Relaxed crystal structures

Gd3PbN (Pm-3m), relaxed in r2SCAN:
{"group": "Pm-3m", "cell": {"a": 4.874}, "sites": [["Gd", "3c", 0, 0.5, 0.5], ["Pb", "1a", 0, 0, 0], ["N", "1b", 0.5, 0.5, 0.5]]}

Gd3InN (Pm-3m), relaxed in r2SCAN:
{"group": "Pm-3m", "cell": {"a": 4.876}, "sites": [["Gd", "3c", 0, 0.5, 0.5], ["In", "1a", 0, 0, 0], ["N", "1b", 0.5, 0.5, 0.5]]}

Yb3SbN (Pm-3m), relaxed in r2SCAN:
{"group": "Pm-3m", "cell": {"a": 4.764}, "sites": [["Yb", "3c", 0, 0.5, 0.5], ["Sb", "1a", 0, 0, 0], ["N", "1b", 0.5, 0.5, 0.5]]}

Eu3SbN (Pm-3m), relaxed in r2SCAN:
{"group": "Pm-3m", "cell": {"a": 5.014}, "sites": [["Eu", "3c", 0, 0.5, 0.5], ["Sb", "1a", 0, 0, 0], ["N", "1b", 0.5, 0.5, 0.5]]}

Yb3AsN (Pm-3m), relaxed in r2SCAN:
{"group": "Pm-3m", "cell": {"a": 4.67}, "sites": [["Yb", "3c", 0, 0.5, 0.5], ["As", "1a", 0, 0, 0], ["N", "1b", 0.5, 0.5, 0.5]]}

Yb3BiN (Pm-3m), relaxed in r2SCAN:
{"group": "Pm-3m", "cell": {"a": 4.813}, "sites": [["Yb", "3c", 0, 0.5, 0.5], ["Bi", "1a", 0, 0, 0], ["N", "1b", 0.5, 0.5, 0.5]]}

Yb3SnN (Pm-3m), relaxed in r2SCAN:
{"group": "Pm-3m", "cell": {"a": 4.777}, "sites": [["Yb", "3c", 0, 0.5, 0.5], ["Sn", "1a", 0, 0, 0], ["N", "1b", 0.5, 0.5, 0.5]]}

Lu3CdN (Pm-3m), relaxed in r2SCAN:
{"group": "Pm-3m", "cell": {"a": 4.67}, "sites": [["Lu", "3c", 0, 0.5, 0.5], ["Cd", "1a", 0, 0, 0], ["N", "1b", 0.5, 0.5, 0.5]]}

Lu3MgN (Pm-3m), relaxed in r2SCAN:
{"group": "Pm-3m", "cell": {"a": 4.725}, "sites": [["Lu", "3c", 0, 0.5, 0.5], ["Mg", "1a", 0, 0, 0], ["N", "1b", 0.5, 0.5, 0.5]]}

Lu3ZnN (Pm-3m), relaxed in r2SCAN:
{"group": "Pm-3m", "cell": {"a": 4.61}, "sites": [["Lu", "3c", 0, 0.5, 0.5], ["Zn", "1a", 0, 0, 0], ["N", "1b", 0.5, 0.5, 0.5]]}
